Relaxed crystal structures

Fe2BNS2 (Pma2), relaxed in PBEsol:
{"group": "Pma2", "cell": {"a": 4.977, "b": 14.853, "c": 4.667}, "sites": [["B", "2a", 0, 0, 0], ["N", "2a", 0, 0, 0.331], ["B", "2c", 0.25, 0.0003, 0.5], ["N", "2c", 0.25, 0.0002, 0.8311], ["Fe", "4d", 0, 0.3215, -0.1691], ["Fe", "4d", 0, 0.3217, 0.3309], ["S", "2c", 0.25, 0.4088, 0.0807], ["S", "2c", 0.25, 0.5912, 0.5811], ["S", "2c", 0.25, 0.7657, 0.0813], ["S", "2c", 0.25, 0.2343, 0.5806]]}

NiFe2B2N2Se2S (Pc), relaxed in r2SCAN:
{"group": "Pc", "cell": {"a": 8.853, "b": 15.674, "c": 5.117, "beta": 106.8}, "sites": [["Ni", "2a", 0, 0.1733, 0], ["Ni", "2a", 0.0021, 0.1735, 0.5012], ["Fe", "2a", 0.3339, 0.1786, 0.1652], ["Fe", "2a", 0.3362, 0.1792, 0.6643], ["Fe", "2a", 0.6657, 0.1791, 0.8288], ["Fe", "2a", 0.6681, 0.1786, 0.3321], ["B", "2a", 0.1727, 0.4999, 0.8968], ["B", "2a", 0.4228, 0.4999, 0.7719], ["B", "2a", 0.6728, 0.4996, 0.6469], ["B", "2a", 0.9227, 0.4998, 0.0219], ["N", "2a", 0.091, 0.4996, 0.1059], ["N", "2a", 0.341, 0.4999, 0.981], ["N", "2a", 0.591, 0.4996, 0.856], ["N", "2a", 0.841, 0.4989, 0.731], ["Se", "2a", 0.1672, 0.268, 0.8269], ["Se", "2a", 0.5009, 0.0839, 0.9994], ["Se", "2a", 0.501, 0.2744, 0.4958], ["Se", "2a", 0.8348, 0.2679, 0.1601], ["S", "2a", 0.1731, 0.1001, 0.3377], ["S", "2a", 0.8289, 0.1001, 0.6653]]}
